Relaxed structures from a DFT study of these cases:
- an O vacancy with added H near the interface of amorphous HfO2 on amorphous In2O3
- an O vacancy near the interface of amorphous HfO2 on amorphous In2O3

They can include metastable forms and reference structures, such as a clean host or a free molecule. Learned potentials proposed many of the starting structures, and made any amorphous part.

A periodic cell (HHf40In52O157, charge +2, net moment 1 μB), relaxed in r2SCAN:
250
Lattice="11 0 0 0 11 0 0 0 26.2338" pbc="T T T"
O 10.897 9.508 0.006
Hf 7.719 8.161 0.22
Hf 5.5 5.538 0.292
O 9.526 7.197 0.309
O 5.839 9.499 0.256
O 10.958 4.59 0.416
O 1.063 0.864 0.548
In 9.834 0.238 0.645
O 3.825 6.508 0.554
O 7.731 0.88 0.748
In 1.756 5.731 0.669
O 2.704 3.712 0.986
O 2.793 9.718 1.105
In 5.718 0.381 1.375
In 0.752 2.911 1.359
In 4.309 8.339 1.445
O 3.775 1.313 1.579
O 6.447 7.268 1.666
O 8.645 9.371 1.681
O 9.892 2.017 1.876
In 10.687 8.37 1.9
In 7.915 2.887 2.021
O 5.552 4.655 2.068
O 1.488 7.341 2.119
In 2.114 0.189 2.43
O 6.084 2.061 2.636
In 4.17 3.115 2.672
O 0.996 4.846 2.883
O 0.159 10.255 3.04
O 8.208 4.727 3.082
O 5.569 10.202 3.215
O 1.358 2.004 3.266
In 7.411 9.185 3.306
In 6.439 5.967 3.44
O 4.211 7.542 3.439
In 10.114 5.394 3.593
In 2.326 6.505 3.818
O 10.014 7.52 3.777
In 10.282 1.484 3.892
O 8.235 1.999 4.092
O 3.488 4.543 4.166
In 6.304 0.973 4.546
O 7.101 7.596 4.508
O 2.631 10.582 4.48
O 4.313 2.011 4.638
In 1.557 3.658 4.62
O 10.412 3.487 4.757
In 4.186 9.084 4.881
O 7.807 10.42 4.943
In 0.727 9.619 4.989
In 8.236 3.633 5.443
O 6.361 5.022 5.407
O 2.178 8.105 5.36
O 1.269 5.632 5.577
In 8.888 7.573 5.648
O 10.674 0.51 5.671
O 9.175 5.543 5.664
In 4.755 3.714 5.808
In 3.14 0.909 6.093
O 6.649 2.399 6.219
O 5.031 10.694 6.192
O 1.801 2.631 6.421
O 10.306 8.955 6.477
In 8.917 10.652 6.627
O 4.555 7.904 6.681
In 10.72 4.966 6.954
In 2.59 6.768 7.021
In 5.977 6.327 7.131
O 4.127 5.195 7.234
O 7.504 7.891 7.204
O 9.591 3.145 7.404
In 0.278 1.659 7.485
O 4.144 2.328 7.5
O 1.828 10.954 7.572
In 5.945 1.359 7.87
In 5.696 9.328 7.88
O 1.52 5.135 8.145
O 7.358 10.77 8.099
O 10.05 6.501 8.278
O 10.044 0.189 8.361
In 0.262 9.375 8.449
In 2.944 3.705 8.515
O 7.228 5.177 8.602
O 1.727 7.817 8.732
In 8.214 7.172 9.079
O 4.692 10.93 9.069
O 5.873 7.69 9.186
O 1.465 2.27 9.319
In 8.606 3.445 9.301
In 2.662 0.505 9.516
O 6.579 2.4 9.595
In 0.519 5.988 9.737
O 9.526 8.874 9.677
O 10.338 4.322 9.982
In 8.613 10.81 10.008
O 3.993 4.339 10.17
In 5.999 4.521 10.207
O 1.241 10.169 10.305
O 9.3 1.786 10.637
In 2.159 8.437 10.759
In 5.585 0.842 10.901
O 6.724 10.038 10.95
In 0.323 2.89 11.069
O 7.89 7.267 11.203
O 3.598 1.217 11.287
O 7.795 4.257 11.292
In 5.783 8.036 11.254
O 0.487 7.254 11.39
O 1.628 4.82 11.511
O 3.675 7.567 11.645
O 5.722 5.92 11.799
In 9.644 8.216 11.793
In 3.646 5.41 12.035
O 9.107 10.252 12.111
In 8.306 2.614 12.429
O 6.728 1.253 12.551
O 0.988 1.632 12.677
In 7.647 5.776 12.83
O 10.249 3.676 12.869
In 3.064 2.254 13.032
In 0.23 5.513 12.98
O 4.513 3.683 13.098
In 10.622 0.044 13.235
In 7.243 10.316 13.248
H 0.972 8.642 13.27
O 5.704 8.849 13.28
O 9.483 6.715 13.38
O 0.057 8.936 13.392
O 9.302 1.553 13.986
O 7.3 3.69 14.194
O 1.642 3.93 14.2
O 3.966 6.01 14.183
O 3.725 1.041 14.565
Hf 0.172 2.637 14.603
O 6.532 6.265 14.607
In 2.374 10.389 14.589
Hf 5.388 4.325 14.829
O 0.785 6.434 14.773
O 8.746 9.16 14.771
Hf 4.846 7.896 14.858
O 0.583 0.538 15.066
O 6.984 0.325 15.155
Hf 10.435 7.999 15.285
Hf 2.437 5.489 15.544
Hf 7.999 2.207 15.583
O 1.302 8.839 15.611
O 9.736 3.601 15.653
O 4.007 9.677 15.756
O 3.636 3.848 15.932
Hf 4.994 0.599 16.144
O 6.269 8.403 16.068
O 5.955 2.573 16.183
O 9.286 6.445 16.284
O 3.41 7.152 16.347
Hf 8.151 10.07 16.535
O 9.204 0.829 16.557
O 0.955 2.421 16.581
Hf 7.275 6.792 16.577
O 5.805 5.303 16.737
O 10.149 9.373 16.938
Hf 9.455 4.65 17.326
Hf 2.282 8.492 17.348
Hf 0.158 0.729 17.377
O 1.778 5.015 17.383
O 8.085 3.159 17.473
O 6.282 10.684 17.474
O 3.72 1.089 17.578
Hf 2.627 3.078 17.654
O 7.981 8.322 17.815
O 1.579 10.375 17.856
Hf 6.307 3.928 18.039
O 0.698 7.444 18.057
O 7.74 5.548 18.295
O 4.467 3.359 18.548
O 10.674 4.398 18.801
O 8.522 10.374 18.802
O 1.571 1.637 18.926
Hf 9.997 8.586 18.88
O 10.157 1.512 19.023
O 3.251 9.002 19.12
Hf 6.616 9.639 19.131
Hf 2.987 0.104 19.364
Hf 1.268 5.791 19.372
O 5.901 7.787 19.353
O 2.193 3.857 19.628
O 3.191 6.253 19.575
O 9.088 7.174 19.94
O 5.009 10.655 19.93
Hf 0.306 2.878 20.133
O 6.164 4.446 20.094
Hf 7.178 6.376 20.27
O 10.533 9.898 20.281
Hf 8.991 0.574 20.424
Hf 4.146 3.617 20.528
Hf 4.069 7.662 20.507
O 7.245 1.771 20.584
O 0.526 7.433 20.579
O 3.72 1.654 20.776
O 7.243 10.2 21.048
O 0.352 4.892 21.165
O 1.984 10.697 21.189
O 9.64 2.445 21.331
O 8.486 5.09 21.302
O 5.505 6.658 21.535
Hf 5.679 0.734 21.552
Hf 0.896 9.065 21.75
Hf 7.492 3.453 21.838
Hf 9.946 6.499 21.847
O 1.147 2.431 21.981
O 3.254 4.688 21.962
O 7.834 7.548 22.015
O 2.816 8.023 22.043
O 5.419 2.811 22.156
O 9.352 0.098 22.38
O 10.044 8.494 22.642
O 4.29 10.889 22.724
Hf 2.525 1.033 22.808
Hf 8.082 9.531 22.883
Hf 1.37 4.419 23.007
O 6.499 4.766 23.186
O 0.688 6.438 23.176
Hf 10.277 1.742 23.286
Hf 6.53 6.783 23.419
O 6.813 0.302 23.493
O 8.268 2.764 23.518
Hf 4.477 4.378 23.609
O 6.193 8.813 23.649
O 0.859 0.545 23.803
O 3.031 2.8 23.799
O 1.183 8.994 23.833
O 9.241 6.258 23.914
O 10.813 3.614 23.996
O 4.619 6.407 24.046
Hf 2.647 7.279 24.034
O 2.542 5.206 24.472
Hf 5.051 10.284 24.544
Hf 10.486 7.855 24.704
O 8.601 9.001 24.803
O 3.171 0.429 24.859
O 3.538 8.905 24.919
O 9.391 1.085 25.017
Hf 7.463 1.744 25.095
In 9.416 4.676 25.277
O 4.986 3.889 25.518
O 6.922 6.544 25.459
Hf 1.798 10.103 25.537
O 5.507 1.134 25.56
O 1.272 7.316 25.609
In 3.551 2.256 25.864
O 7.87 3.555 26.166

A periodic cell (HHf40In52O157, net moment 1 μB), relaxed in r2SCAN:
250
Lattice="11 0 0 0 11 0 0 0 26.2338" pbc="T T T"
Hf 7.72 8.14 0.226
O 5.845 9.48 0.234
Hf 5.526 5.526 0.317
O 9.529 7.168 0.281
O 10.991 4.572 0.376
O 3.846 6.5 0.524
In 9.845 0.236 0.649
O 1.063 0.846 0.552
In 1.776 5.717 0.647
O 7.738 0.857 0.734
O 2.713 3.697 0.984
O 2.795 9.698 1.103
In 5.729 0.36 1.379
In 0.753 2.919 1.397
In 4.324 8.324 1.452
O 3.777 1.29 1.579
O 6.451 7.217 1.629
O 8.65 9.344 1.673
O 9.888 2.009 1.882
In 10.7 8.351 1.914
In 7.918 2.903 2.036
O 5.552 4.638 2.085
O 1.498 7.301 2.1
In 2.113 0.172 2.445
O 6.091 2.043 2.616
In 4.174 3.093 2.688
O 0.982 4.796 2.869
O 8.232 4.784 2.971
O 0.165 10.231 3.037
O 5.591 10.174 3.195
O 1.352 1.983 3.274
In 7.465 9.212 3.347
In 6.466 5.962 3.449
O 4.237 7.514 3.422
In 10.117 5.381 3.61
In 2.336 6.478 3.81
O 10.025 7.508 3.778
In 10.263 1.473 3.914
O 8.221 2.048 4.09
O 3.475 4.533 4.163
O 7.136 7.597 4.503
O 2.637 10.581 4.488
In 6.303 0.983 4.564
O 4.325 2.014 4.637
In 1.552 3.638 4.64
O 10.408 3.466 4.77
In 4.19 9.07 4.869
O 7.84 10.476 4.946
In 0.731 9.609 5.015
O 2.191 8.085 5.301
O 6.374 5.019 5.409
In 8.254 3.603 5.531
O 9.171 5.52 5.648
O 1.247 5.619 5.556
O 10.67 0.498 5.687
In 8.909 7.551 5.689
In 4.752 3.728 5.816
In 3.158 0.891 6.125
O 6.654 2.395 6.237
O 5.044 10.695 6.175
O 1.803 2.588 6.422
O 10.313 8.937 6.49
O 4.556 7.92 6.666
In 8.934 10.605 6.671
In 10.717 4.965 6.964
In 2.572 6.771 7.01
In 5.965 6.347 7.135
O 4.12 5.21 7.236
O 7.493 7.915 7.208
O 9.593 3.149 7.44
In 0.291 1.629 7.518
O 4.165 2.354 7.481
O 1.841 10.932 7.609
In 5.963 1.396 7.909
In 5.662 9.353 7.887
O 1.496 5.056 8.135
O 7.358 10.784 8.128
O 9.979 6.477 8.267
O 10.073 0.154 8.398
In 2.934 3.667 8.535
In 0.317 9.329 8.542
O 7.221 5.2 8.624
O 1.647 7.739 8.619
In 8.18 7.212 9.113
O 4.679 10.979 9.065
O 5.864 7.71 9.185
In 8.652 3.553 9.343
O 1.463 2.224 9.352
In 2.63 0.409 9.589
O 6.571 2.44 9.635
In 0.583 6.117 9.666
O 9.498 8.88 9.707
In 8.597 10.85 10.001
O 10.372 4.433 10.075
O 3.979 4.314 10.184
In 5.978 4.539 10.208
O 1.233 10.088 10.395
O 9.291 1.855 10.639
In 5.544 0.905 10.909
O 6.613 10.064 10.987
In 0.334 2.909 11.079
In 5.615 8.081 11.233
O 3.556 1.22 11.336
O 7.772 4.322 11.336
O 7.815 7.355 11.25
O 0.375 7.178 11.424
O 1.643 4.749 11.585
O 3.505 7.57 11.597
O 5.659 5.969 11.776
In 9.591 8.283 11.827
In 1.833 8.695 11.779
In 3.6 5.452 12.008
O 9.005 10.327 12.076
In 8.285 2.651 12.435
O 6.688 1.312 12.567
O 0.934 1.609 12.727
In 7.591 5.873 12.809
O 10.231 3.684 12.907
In 0.163 5.534 12.915
In 3.018 2.302 13.05
H 2.71 9.893 13.012
O 4.498 3.709 13.117
In 7.15 10.342 13.207
In 10.504 0.016 13.295
O 5.6 8.865 13.292
O 0.137 9.019 13.276
O 9.445 6.779 13.428
O 9.257 1.579 14.008
O 7.276 3.705 14.233
O 1.651 3.894 14.244
O 3.948 6.035 14.202
O 3.66 1.09 14.622
Hf 0.156 2.639 14.596
O 6.503 6.29 14.605
O 0.774 6.42 14.725
O 8.739 9.261 14.691
In 2.319 10.439 14.703
Hf 5.369 4.348 14.823
Hf 4.838 7.908 14.885
O 0.537 0.527 15.105
Hf 10.469 8.05 15.103
O 6.937 0.348 15.15
Hf 2.414 5.494 15.529
Hf 7.974 2.226 15.592
O 1.312 8.823 15.601
O 9.731 3.607 15.668
O 4.001 9.692 15.779
O 3.633 3.874 15.957
O 6.322 8.443 16.025
Hf 4.979 0.62 16.143
O 5.936 2.59 16.217
O 9.278 6.47 16.26
O 3.394 7.156 16.373
Hf 8.131 10.067 16.491
O 9.173 0.833 16.564
O 0.941 2.421 16.597
Hf 7.287 6.803 16.564
O 5.801 5.336 16.74
O 10.123 9.357 16.875
Hf 9.459 4.681 17.313
Hf 0.131 0.738 17.373
O 1.748 5.027 17.378
Hf 2.256 8.484 17.36
O 8.081 3.19 17.48
O 6.27 10.696 17.476
O 3.713 1.103 17.6
Hf 2.613 3.094 17.651
O 7.965 8.335 17.817
O 1.569 10.388 17.828
Hf 6.295 3.948 18.026
O 0.686 7.453 18.092
O 7.737 5.571 18.29
O 4.455 3.38 18.55
O 10.659 4.41 18.808
Hf 9.963 8.599 18.824
O 8.525 10.381 18.79
O 1.555 1.638 18.94
O 10.138 1.527 19.023
O 3.227 9.012 19.123
Hf 6.615 9.65 19.118
O 5.894 7.799 19.339
Hf 2.976 0.114 19.357
Hf 1.257 5.795 19.381
O 2.184 3.863 19.626
O 3.184 6.262 19.572
O 9.102 7.179 19.926
O 4.999 10.645 19.937
Hf 0.295 2.884 20.132
O 6.165 4.448 20.09
O 10.535 9.885 20.247
Hf 7.183 6.383 20.254
Hf 8.986 0.573 20.418
Hf 4.144 3.619 20.528
Hf 4.068 7.671 20.497
O 7.24 1.768 20.578
O 0.547 7.408 20.619
O 3.72 1.656 20.767
O 7.245 10.204 21.038
O 0.344 4.885 21.173
O 1.975 10.706 21.19
O 9.63 2.447 21.329
O 8.483 5.094 21.289
O 5.508 6.662 21.511
Hf 5.675 0.731 21.551
Hf 0.889 9.067 21.737
Hf 7.488 3.454 21.828
Hf 9.946 6.499 21.843
O 1.142 2.433 21.979
O 3.246 4.684 21.961
O 7.835 7.551 22.001
O 2.822 8.035 22.037
O 5.416 2.808 22.15
O 9.359 0.09 22.368
O 10.043 8.495 22.634
O 4.285 10.896 22.724
Hf 2.515 1.032 22.813
Hf 8.08 9.53 22.879
Hf 1.364 4.415 23.013
O 6.492 4.768 23.168
O 0.686 6.431 23.187
Hf 10.266 1.745 23.285
Hf 6.524 6.785 23.404
O 6.813 0.295 23.486
O 8.25 2.746 23.504
Hf 4.473 4.379 23.613
O 6.181 8.815 23.617
O 0.85 0.554 23.804
O 3.026 2.798 23.801
O 1.183 9.001 23.822
O 9.239 6.256 23.897
O 10.792 3.62 23.981
O 4.606 6.414 23.997
Hf 2.647 7.282 24.022
O 2.544 5.204 24.474
Hf 5.05 10.278 24.542
Hf 10.488 7.853 24.699
O 8.588 8.984 24.792
O 3.165 0.421 24.859
O 3.54 8.903 24.906
O 9.391 1.081 25.012
Hf 7.463 1.742 25.103
In 9.415 4.701 25.295
O 6.919 6.533 25.432
O 4.995 3.887 25.511
O 5.507 1.125 25.557
O 1.282 7.326 25.602
Hf 1.797 10.09 25.551
In 3.555 2.246 25.872
O 7.871 3.551 26.157
O 10.89 9.492 26.231

A periodic cell (HHf40In52O157, charge +3), relaxed in r2SCAN:
250
Lattice="11 0 0 0 11 0 0 0 26.2338" pbc="T T T"
O 10.884 9.498 -0.002
Hf 7.713 8.142 0.226
Hf 5.526 5.51 0.314
O 9.52 7.18 0.301
O 5.825 9.48 0.259
O 10.963 4.581 0.414
O 1.051 0.851 0.548
O 3.843 6.479 0.538
In 1.765 5.716 0.649
In 9.824 0.229 0.654
O 7.721 0.875 0.752
O 2.704 3.701 0.982
O 2.784 9.71 1.096
In 5.711 0.362 1.384
In 0.749 2.902 1.36
In 4.287 8.316 1.427
O 3.771 1.301 1.578
O 6.462 7.221 1.652
O 8.641 9.36 1.675
O 9.887 2.011 1.88
In 10.695 8.354 1.892
In 7.909 2.876 2.033
O 5.56 4.627 2.084
O 1.504 7.326 2.098
In 2.111 0.178 2.429
O 6.082 2.039 2.645
In 4.169 3.095 2.68
O 0.996 4.833 2.882
O 0.161 10.238 3.028
O 8.207 4.711 3.099
O 5.573 10.188 3.225
O 1.357 1.994 3.264
In 7.425 9.186 3.313
In 6.433 5.962 3.447
O 4.224 7.523 3.422
In 10.117 5.388 3.592
In 2.333 6.487 3.8
O 10.03 7.515 3.776
In 10.285 1.482 3.899
O 8.238 1.988 4.099
O 3.492 4.532 4.165
O 7.112 7.591 4.505
O 2.632 10.569 4.478
In 6.304 0.961 4.555
O 4.31 2 4.644
In 1.565 3.645 4.617
O 10.418 3.484 4.775
In 4.192 9.071 4.867
O 7.812 10.414 4.95
In 0.728 9.596 4.973
O 2.188 8.088 5.338
In 8.225 3.635 5.428
O 6.356 5.017 5.408
O 1.277 5.621 5.568
O 10.689 0.499 5.67
O 9.17 5.539 5.657
In 8.895 7.568 5.651
In 4.754 3.702 5.812
In 3.142 0.893 6.094
O 6.647 2.399 6.218
O 5.036 10.684 6.193
O 1.81 2.618 6.42
O 10.314 8.948 6.475
In 8.932 10.651 6.625
O 4.562 7.893 6.669
In 10.724 4.942 6.924
In 2.597 6.745 6.994
In 5.98 6.32 7.125
O 4.132 5.183 7.239
O 7.504 7.887 7.207
O 9.6 3.132 7.413
In 0.288 1.657 7.485
O 4.146 2.313 7.51
O 1.835 10.944 7.584
In 5.955 1.357 7.871
In 5.707 9.322 7.865
O 1.518 5.11 8.134
O 7.371 10.769 8.094
O 10.042 6.471 8.257
O 10.059 0.187 8.363
In 0.285 9.384 8.434
In 2.953 3.697 8.522
O 7.231 5.178 8.601
O 1.727 7.795 8.695
In 8.225 7.166 9.074
O 4.707 10.924 9.074
O 5.864 7.694 9.19
O 1.478 2.258 9.334
In 8.615 3.443 9.296
In 2.679 0.494 9.521
O 6.591 2.401 9.598
In 0.504 5.97 9.707
O 9.553 8.865 9.664
O 10.335 4.316 10.013
In 8.63 10.803 9.992
O 4.003 4.338 10.177
In 6.008 4.527 10.204
O 1.283 10.133 10.314
O 9.311 1.779 10.646
In 2.189 8.375 10.695
In 5.601 0.839 10.894
O 6.756 10.046 10.947
In 0.336 2.884 11.076
O 7.92 7.27 11.201
In 5.802 8.035 11.248
O 3.611 1.176 11.311
O 7.804 4.27 11.291
O 0.51 7.222 11.367
O 1.649 4.794 11.526
O 3.674 7.597 11.712
O 5.729 5.925 11.802
In 9.696 8.219 11.772
In 3.656 5.409 12.039
O 9.139 10.234 12.098
In 8.304 2.621 12.415
O 6.725 1.258 12.56
O 0.992 1.623 12.697
In 7.672 5.798 12.824
O 10.257 3.688 12.878
In 3.067 2.224 13.036
In 0.247 5.522 12.966
O 4.496 3.677 13.119
In 10.628 0.048 13.215
In 7.274 10.319 13.223
O 5.76 8.836 13.258
O 9.518 6.767 13.387
H 1.108 8.688 13.4
O 0.191 8.986 13.379
O 9.297 1.57 13.978
O 7.309 3.721 14.179
O 1.636 3.935 14.231
O 3.979 6.029 14.196
O 3.633 1.079 14.648
Hf 0.155 2.656 14.603
O 6.555 6.274 14.603
Hf 5.395 4.359 14.816
O 0.793 6.441 14.762
Hf 4.864 7.94 14.838
O 8.807 9.21 14.756
O 7.006 0.343 15.137
O 0.458 0.539 15.073
Hf 10.461 8.013 15.261
In 2.284 10.68 15.432
Hf 2.443 5.49 15.536
Hf 8.009 2.248 15.564
O 1.363 8.786 15.619
O 4.125 9.724 15.643
O 9.743 3.624 15.662
O 3.643 3.867 15.951
O 6.32 8.439 16.025
Hf 5.082 0.648 16.113
O 5.965 2.599 16.155
O 9.285 6.478 16.271
O 3.42 7.171 16.37
Hf 8.16 10.085 16.521
O 9.172 0.871 16.581
O 0.95 2.355 16.596
Hf 7.273 6.806 16.565
O 5.797 5.327 16.732
O 10.182 9.444 16.953
Hf 9.448 4.684 17.33
O 1.739 5.007 17.361
Hf 2.232 8.35 17.435
Hf 0.064 0.725 17.45
O 3.726 1.084 17.53
O 8.073 3.199 17.458
O 6.296 10.711 17.473
Hf 2.618 3.086 17.639
O 1.694 10.416 17.615
O 7.989 8.348 17.798
Hf 6.297 3.955 18.036
O 0.591 7.395 18.05
O 7.733 5.576 18.295
O 4.464 3.341 18.542
O 10.651 4.388 18.806
O 8.525 10.387 18.808
O 1.541 1.594 18.949
Hf 9.947 8.59 18.878
O 10.107 1.554 19.045
O 3.156 9.044 19.136
Hf 6.617 9.647 19.124
O 5.882 7.801 19.32
Hf 3.002 0.123 19.357
Hf 1.222 5.768 19.391
O 3.116 6.368 19.453
O 2.192 3.856 19.612
O 5 10.626 19.931
O 9.041 7.204 19.958
O 6.143 4.452 20.087
Hf 0.295 2.875 20.155
O 10.58 9.921 20.216
Hf 7.151 6.382 20.279
Hf 8.961 0.588 20.447
Hf 4.152 3.591 20.528
Hf 4.048 7.684 20.485
O 7.232 1.775 20.589
O 0.496 7.418 20.576
O 3.729 1.634 20.755
O 7.241 10.2 21.044
O 0.338 4.873 21.165
O 1.987 10.701 21.187
O 8.475 5.089 21.283
O 9.63 2.444 21.354
O 5.47 6.681 21.506
Hf 5.677 0.721 21.567
Hf 0.89 9.064 21.732
Hf 7.483 3.459 21.849
O 3.247 4.691 21.932
Hf 9.924 6.498 21.855
O 1.147 2.426 21.981
O 7.809 7.537 22.032
O 2.795 8.027 22.016
O 5.408 2.802 22.155
O 9.355 0.083 22.376
O 10.03 8.494 22.622
O 4.279 10.886 22.726
Hf 2.51 1.023 22.815
Hf 8.071 9.525 22.892
Hf 1.363 4.409 23.011
O 6.472 4.784 23.153
O 0.692 6.435 23.156
Hf 10.262 1.737 23.306
Hf 6.481 6.799 23.419
O 6.804 0.309 23.483
O 8.251 2.775 23.531
Hf 4.457 4.381 23.604
O 6.173 8.827 23.637
O 0.847 0.546 23.813
O 3.021 2.801 23.787
O 1.168 8.998 23.818
O 9.26 6.249 23.914
O 10.807 3.609 23.998
O 4.577 6.418 23.997
Hf 2.623 7.28 24.017
O 2.533 5.2 24.469
Hf 5.033 10.281 24.552
Hf 10.477 7.855 24.7
O 8.588 8.987 24.799
O 3.159 0.43 24.859
O 3.521 8.903 24.908
O 9.371 1.078 25.021
Hf 7.447 1.75 25.109
In 9.413 4.679 25.292
O 6.904 6.539 25.436
O 4.993 3.884 25.502
Hf 1.782 10.102 25.537
O 5.498 1.123 25.565
O 1.263 7.31 25.599
In 3.553 2.253 25.863
O 7.855 3.563 26.178

A periodic cell (HHf40In52O157, charge +2, net moment 1 μB), relaxed in r2SCAN:
250
Lattice="11 0 0 0 11 0 0 0 26.2338" pbc="T T T"
Hf 7.7 8.142 0.236
O 5.833 9.481 0.223
Hf 5.474 5.543 0.302
O 9.514 7.167 0.293
O 10.96 4.579 0.414
O 1.055 0.844 0.523
O 3.8 6.521 0.529
In 9.823 0.218 0.653
O 7.725 0.849 0.734
In 1.736 5.737 0.749
O 2.7 3.707 0.961
O 2.799 9.727 1.077
In 0.752 2.889 1.338
In 5.714 0.365 1.369
In 4.296 8.336 1.475
O 3.773 1.308 1.559
O 6.415 7.244 1.641
O 8.643 9.346 1.674
O 9.886 2.004 1.859
In 10.691 8.373 1.917
In 7.918 2.901 2.029
O 5.536 4.651 2.063
O 1.516 7.386 2.143
In 2.119 0.181 2.428
O 6.088 2.051 2.609
In 4.169 3.102 2.673
O 1.016 4.875 2.863
O 8.22 4.78 2.979
O 0.157 10.263 3.027
O 1.362 2.008 3.237
O 5.572 10.179 3.182
In 7.431 9.201 3.331
In 6.45 5.961 3.439
O 4.219 7.532 3.453
In 10.112 5.39 3.577
O 10.034 7.518 3.78
In 10.279 1.485 3.886
In 2.328 6.518 3.853
O 8.235 2.045 4.08
O 3.494 4.537 4.161
In 6.307 0.986 4.539
O 7.128 7.591 4.502
O 2.637 10.577 4.465
O 4.324 2.008 4.625
In 1.569 3.655 4.607
O 10.428 3.492 4.722
In 4.193 9.076 4.899
O 7.828 10.467 4.923
In 0.735 9.625 4.995
O 6.381 5.012 5.397
O 2.191 8.112 5.393
In 8.255 3.617 5.495
O 9.186 5.529 5.641
O 1.294 5.625 5.579
O 10.68 0.513 5.663
In 8.912 7.559 5.665
In 4.759 3.716 5.807
In 3.155 0.9 6.089
O 6.654 2.396 6.217
O 5.046 10.688 6.173
O 1.809 2.611 6.402
O 10.319 8.954 6.481
In 8.932 10.64 6.63
O 4.576 7.897 6.697
In 10.744 4.964 6.934
In 6.005 6.319 7.128
In 2.617 6.774 7.059
O 7.52 7.894 7.212
O 4.153 5.189 7.25
O 9.607 3.147 7.388
In 0.297 1.65 7.486
O 4.155 2.322 7.489
O 1.837 10.927 7.574
In 5.961 1.356 7.863
In 5.718 9.319 7.887
O 1.539 5.123 8.144
O 7.379 10.767 8.1
O 10.051 6.505 8.239
O 10.071 0.18 8.364
In 2.964 3.693 8.524
In 0.292 9.364 8.462
O 7.261 5.181 8.607
O 1.743 7.801 8.809
O 4.71 10.925 9.049
In 8.237 7.187 9.103
O 5.907 7.678 9.204
O 1.492 2.25 9.331
In 8.631 3.46 9.289
In 2.673 0.46 9.511
O 6.596 2.407 9.589
In 0.513 6.01 9.7
O 9.565 8.865 9.702
O 10.358 4.336 9.987
In 8.645 10.812 9.991
O 4.015 4.311 10.188
In 6.02 4.525 10.196
O 1.239 10.17 10.368
O 9.33 1.806 10.623
In 5.617 0.844 10.865
In 2.096 8.423 10.897
O 6.739 10.043 10.943
In 0.346 2.899 11.066
O 7.938 7.294 11.249
O 3.623 1.132 11.293
O 7.811 4.266 11.302
In 5.795 8.033 11.253
O 0.457 7.173 11.414
O 1.661 4.764 11.556
O 5.727 5.918 11.804
O 3.668 7.596 11.755
In 9.702 8.271 11.848
In 3.652 5.413 12.023
O 9.112 10.318 12.092
In 8.331 2.6 12.399
O 6.713 1.28 12.554
O 1.006 1.643 12.722
In 7.671 5.791 12.821
O 10.258 3.688 12.878
In 3.083 2.198 12.972
In 0.254 5.531 12.98
O 4.466 3.686 13.132
In 7.264 10.329 13.189
In 10.716 10.991 13.199
O 5.792 8.817 13.266
O 0.07 8.978 13.437
O 9.497 6.729 13.45
O 9.322 1.555 13.986
O 7.298 3.726 14.183
O 3.969 6.018 14.226
O 1.569 3.994 14.286
O 3.638 1.162 14.644
Hf 0.148 2.638 14.596
O 6.539 6.272 14.603
Hf 5.377 4.365 14.808
O 0.833 6.535 14.753
Hf 4.842 7.935 14.799
O 8.585 9.115 14.782
O 7.003 0.368 15.115
O 0.484 0.517 15.117
Hf 10.351 8.038 15.111
H 1.798 8.212 15.051
Hf 8.012 2.265 15.54
Hf 2.411 5.485 15.539
O 4.127 9.765 15.494
In 2.335 10.789 15.594
O 9.739 3.616 15.665
O 1.383 8.801 15.697
Hf 5.093 0.665 16.039
O 3.626 3.875 15.982
O 6.154 8.367 16.144
O 5.953 2.606 16.15
O 9.252 6.463 16.262
O 3.324 7.234 16.346
Hf 7.235 6.795 16.547
Hf 8.122 10.105 16.505
O 9.159 0.875 16.582
O 0.93 2.338 16.619
O 5.754 5.317 16.74
O 10.145 9.448 16.877
Hf 9.432 4.694 17.313
O 1.673 5 17.349
Hf 0.034 0.693 17.443
O 3.619 1.003 17.417
O 8.055 3.207 17.446
O 6.266 10.715 17.432
Hf 2.59 3.101 17.623
Hf 2.272 8.254 17.674
O 1.625 10.305 17.727
O 7.95 8.357 17.791
Hf 6.266 3.928 18.016
O 0.522 7.396 18.111
O 7.697 5.575 18.283
O 4.457 3.213 18.553
O 10.613 4.379 18.82
Hf 9.877 8.596 18.814
O 8.491 10.402 18.789
O 10.114 1.53 19.047
O 1.557 1.613 18.959
Hf 6.576 9.68 19.107
O 2.974 6.589 19.237
O 3.291 9.102 19.218
Hf 3.006 0.158 19.383
Hf 1.14 5.756 19.407
O 5.864 7.838 19.388
O 2.204 3.909 19.6
O 9.069 7.171 19.931
O 5.042 10.803 19.863
O 6.11 4.446 20.057
Hf 0.291 2.862 20.157
O 10.53 9.871 20.208
Hf 7.154 6.374 20.254
Hf 8.956 0.572 20.444
Hf 4.149 3.558 20.532
Hf 4.032 7.622 20.524
O 7.245 1.775 20.594
O 0.528 7.372 20.663
O 3.656 1.637 20.83
O 7.223 10.195 21.034
O 0.315 4.849 21.177
O 1.959 10.68 21.175
O 9.635 2.428 21.344
O 8.458 5.083 21.271
O 5.464 6.616 21.504
Hf 5.691 0.727 21.585
Hf 0.862 9.054 21.747
Hf 7.486 3.449 21.849
O 3.256 4.727 21.886
Hf 9.907 6.492 21.869
O 1.139 2.419 21.979
O 7.803 7.534 22
O 2.795 7.996 22.037
O 5.413 2.794 22.141
O 9.352 0.067 22.369
O 10.015 8.482 22.636
O 4.28 10.85 22.698
Hf 2.521 1.012 22.801
Hf 8.06 9.514 22.887
Hf 1.353 4.396 23.014
O 6.479 4.762 23.16
O 0.639 6.395 23.208
Hf 10.264 1.722 23.301
Hf 6.524 6.771 23.429
O 6.804 0.286 23.473
O 8.252 2.74 23.51
Hf 4.453 4.395 23.593
O 6.164 8.802 23.609
O 0.848 0.522 23.79
O 3.022 2.804 23.755
O 1.16 8.967 23.83
O 9.187 6.243 23.902
O 10.8 3.597 24.002
O 4.607 6.419 24.023
Hf 2.623 7.267 24.056
O 2.558 5.192 24.427
Hf 5.036 10.261 24.546
Hf 10.469 7.836 24.718
O 3.165 0.435 24.832
O 8.567 8.97 24.794
O 3.514 8.907 24.898
O 9.38 1.056 25.009
Hf 7.456 1.739 25.113
In 9.41 4.692 25.303
O 6.904 6.527 25.449
O 5.501 1.123 25.542
O 4.985 3.895 25.487
Hf 1.781 10.113 25.532
O 1.254 7.275 25.618
In 3.562 2.259 25.851
O 7.872 3.533 26.154
O 10.884 9.485 26.223
